Relaxed structures: P-3m1 SrMg2Sb2(0001) on F-43m InP(110)

5 cells of SrMg2Sb2(0001) on 4 of InP(110), with [1-100] along [1-10]; the film is strained by +2.0% and −0.1% in the plane and −0.5% along its normal. The learned potential PET-MAD placed the film on the substrate, for up to three pairs of terminations. DFT then relaxed up to 6 Å on each side of the interface, with the rest of the substrate held and the rest of the film rigid, and the same atoms of each slab alone.

The interface (44 In, 30 Mg, 44 P, 30 Sb and 15 Sr atoms), relaxed in r2SCAN+rVV10:
163
Lattice="-8.3241 0 0 -4.162 -11.772 0 0 0 57.6" pbc="T T F"
P -10.407 -7.537 6.658
P -6.245 -7.537 6.658
P -6.245 -1.651 6.658
P -2.083 -1.651 6.658
In -8.327 -6.304 7.319
In -4.165 -6.304 7.319
In -8.327 -0.418 7.319
In -4.165 -0.418 7.319
In -10.403 -8.842 8.879
In -6.241 -8.842 8.879
In -6.24 -2.956 8.879
In -2.079 -2.956 8.879
P -8.322 -10.306 8.979
P -4.16 -10.306 8.979
P -8.322 -4.42 8.979
P -4.16 -4.42 8.979
P -10.404 -7.389 11.012
P -6.242 -7.389 11.012
P -6.242 -1.503 11.012
P -2.08 -1.503 11.012
In -8.322 -5.907 11.072
In -4.16 -5.907 11.072
In -8.322 -0.021 11.072
In -4.16 -0.021 11.072
P -8.324 -10.3 13.118
P -4.162 -10.3 13.118
In -10.405 -8.829 13.118
In -6.243 -8.829 13.118
P -8.324 -4.415 13.118
P -4.162 -4.415 13.118
In -6.243 -2.943 13.118
In -2.081 -2.943 13.118
P -10.405 -7.358 15.2
P -6.243 -7.358 15.2
In -8.324 -5.886 15.2
In -4.162 -5.886 15.2
P -6.243 -1.472 15.2
P -2.081 -1.472 15.2
In -4.162 0 15.2
In 0 0 15.2
P -8.324 -10.3 17.281
P -4.162 -10.3 17.281
In -10.405 -8.829 17.281
In -6.243 -8.829 17.281
P -8.324 -4.415 17.281
P -4.162 -4.415 17.281
In -6.243 -2.943 17.281
In -2.081 -2.943 17.281
P -10.405 -7.358 19.362
P -6.243 -7.358 19.362
In -8.324 -5.886 19.362
In -4.162 -5.886 19.362
P -6.243 -1.472 19.362
P -2.081 -1.472 19.362
In -4.162 0 19.362
In 0 0 19.362
P -8.324 -10.3 21.443
P -4.162 -10.3 21.443
In -10.405 -8.829 21.443
In -6.243 -8.829 21.443
P -8.324 -4.415 21.443
P -4.162 -4.415 21.443
In -6.243 -2.943 21.443
In -2.081 -2.943 21.443
P -10.402 -7.372 23.521
P -6.258 -7.337 23.499
In -4.16 -5.917 23.473
P -6.249 -1.45 23.509
P -2.073 -1.479 23.508
In -4.148 -0.006 23.531
In -4.175 -11.749 23.565
In -8.337 -5.863 23.556
P -4.189 -4.413 25.535
P -8.282 -10.274 25.6
In -10.417 -8.917 25.557
In -6.241 -8.767 25.59
In -6.241 -2.909 25.593
In -2.099 -2.949 25.584
P -4.214 -10.314 25.699
P -8.307 -4.397 25.664
In -4.157 -6.205 27.272
P -10.362 -7.43 27.593
P -6.207 -1.475 27.649
In -8.325 -11.712 27.699
In -8.312 -5.948 27.704
P -2.186 -1.588 27.674
In -8.385 -0.234 27.691
P -6.236 -7.511 27.847
Mg -5.838 -9.518 29.742
Mg -1.778 -2.812 29.869
Mg -10.138 -7.902 30.017
Mg -5.939 -1.035 30.096
Mg -5.748 -5.52 30.199
Sb -8.537 -10.281 30.392
Sb -8.597 -5.311 30.556
Sb -0.324 -0.383 30.719
Sb -4.398 -3.183 30.96
Sb -4.362 -7.722 31.222
Sr -7.19 -7.782 32.849
Sr -7.182 -3.058 32.821
Sr -3.03 -0.68 32.763
Sr -11.314 -10.135 32.859
Sr -2.956 -5.373 32.881
Sb -5.77 -10.115 34.824
Sb -9.932 -7.761 34.824
Sb -5.77 -5.406 34.824
Sb -1.608 -3.052 34.824
Sb -5.77 -0.697 34.824
Mg -8.532 -10.115 35.712
Mg -4.37 -7.761 35.712
Mg -8.532 -5.406 35.712
Mg -4.37 -3.052 35.712
Mg -8.532 -0.698 35.712
Mg -5.776 -10.116 37.721
Mg -9.938 -7.762 37.721
Mg -5.776 -5.407 37.721
Mg -1.614 -3.053 37.721
Mg -5.776 -0.699 37.721
Sb -8.541 -10.116 38.609
Sb -4.379 -7.761 38.609
Sb -8.541 -5.407 38.609
Sb -4.379 -3.053 38.609
Sb -8.541 -0.698 38.609
Sr -11.317 -10.117 40.61
Sr -7.155 -7.762 40.61
Sr -2.993 -5.408 40.61
Sr -7.155 -3.053 40.61
Sr -2.993 -0.699 40.61
Sb -5.77 -10.115 42.609
Sb -9.932 -7.761 42.609
Sb -5.77 -5.406 42.609
Sb -1.608 -3.052 42.609
Sb -5.77 -0.697 42.609
Mg -8.532 -10.115 43.496
Mg -4.37 -7.761 43.496
Mg -8.532 -5.406 43.496
Mg -4.37 -3.052 43.496
Mg -8.532 -0.698 43.496
Mg -5.776 -10.116 45.505
Mg -9.938 -7.762 45.505
Mg -5.776 -5.407 45.505
Mg -1.614 -3.053 45.505
Mg -5.776 -0.699 45.505
Sb -8.541 -10.116 46.394
Sb -4.379 -7.761 46.394
Sb -8.541 -5.407 46.394
Sb -4.379 -3.053 46.394
Sb -8.541 -0.698 46.394
Sr -11.306 -10.117 48.37
Sr -7.144 -7.763 48.37
Sr -2.982 -5.409 48.37
Sr -7.144 -3.054 48.37
Sr -2.982 -0.7 48.37
Sb -5.767 -10.117 50.464
Sb -9.929 -7.763 50.464
Sb -5.767 -5.409 50.464
Sb -1.605 -3.054 50.464
Sb -5.767 -0.7 50.464
Mg -8.528 -10.115 50.993
Mg -4.366 -7.76 50.993
Mg -8.528 -5.406 50.993
Mg -4.366 -3.052 50.993
Mg -8.528 -0.697 50.993

The strained slab of P-3m1 SrMg2Sb2(0001) alone (30 Mg, 30 Sb and 15 Sr atoms), relaxed in r2SCAN+rVV10:
75
Lattice="-8.3241 0 0 -4.162 -11.772 0 0 0 34.56" pbc="T T F"
Mg -5.795 -10.121 6.895
Mg -9.957 -7.767 6.895
Mg -5.795 -5.412 6.895
Mg -1.633 -3.058 6.895
Mg -5.795 -0.704 6.895
Sb -8.552 -10.122 7.428
Sb -4.39 -7.768 7.428
Sb -8.552 -5.413 7.428
Sb -4.39 -3.059 7.428
Sb -8.552 -0.704 7.428
Sr -11.33 -10.124 9.521
Sr -7.168 -7.77 9.521
Sr -3.006 -5.415 9.521
Sr -7.168 -3.061 9.521
Sr -3.006 -0.706 9.521
Sb -5.775 -10.124 11.497
Sb -9.937 -7.769 11.497
Sb -5.775 -5.415 11.497
Sb -1.613 -3.061 11.497
Sb -5.775 -0.706 11.497
Mg -8.537 -10.124 12.384
Mg -4.375 -7.77 12.384
Mg -8.537 -5.415 12.384
Mg -4.375 -3.061 12.384
Mg -8.537 -0.706 12.384
Mg -5.782 -10.125 14.393
Mg -9.944 -7.771 14.393
Mg -5.782 -5.416 14.393
Mg -1.62 -3.062 14.393
Mg -5.782 -0.707 14.393
Sb -8.546 -10.124 15.282
Sb -4.384 -7.77 15.282
Sb -8.546 -5.416 15.282
Sb -4.384 -3.061 15.282
Sb -8.546 -0.707 15.282
Sr -11.322 -10.125 17.282
Sr -7.16 -7.771 17.282
Sr -2.998 -5.417 17.282
Sr -7.16 -3.062 17.282
Sr -2.998 -0.708 17.282
Sb -5.775 -10.124 19.282
Sb -9.937 -7.769 19.282
Sb -5.775 -5.415 19.282
Sb -1.613 -3.061 19.282
Sb -5.775 -0.706 19.282
Mg -8.537 -10.124 20.169
Mg -4.375 -7.77 20.169
Mg -8.537 -5.415 20.169
Mg -4.375 -3.061 20.169
Mg -8.537 -0.706 20.169
Mg -5.782 -10.125 22.178
Mg -9.944 -7.771 22.178
Mg -5.782 -5.416 22.178
Mg -1.62 -3.062 22.178
Mg -5.782 -0.707 22.178
Sb -8.546 -10.124 23.066
Sb -4.384 -7.77 23.066
Sb -8.546 -5.416 23.066
Sb -4.384 -3.061 23.066
Sb -8.546 -0.707 23.066
Sr -11.312 -10.126 25.042
Sr -7.149 -7.772 25.042
Sr -2.987 -5.417 25.042
Sr -7.149 -3.063 25.042
Sr -2.987 -0.708 25.042
Sb -5.772 -10.126 27.136
Sb -9.934 -7.772 27.136
Sb -5.772 -5.418 27.136
Sb -1.61 -3.063 27.136
Sb -5.772 -0.709 27.136
Mg -8.533 -10.124 27.665
Mg -4.371 -7.769 27.665
Mg -8.533 -5.415 27.665
Mg -4.371 -3.06 27.665
Mg -8.533 -0.706 27.665
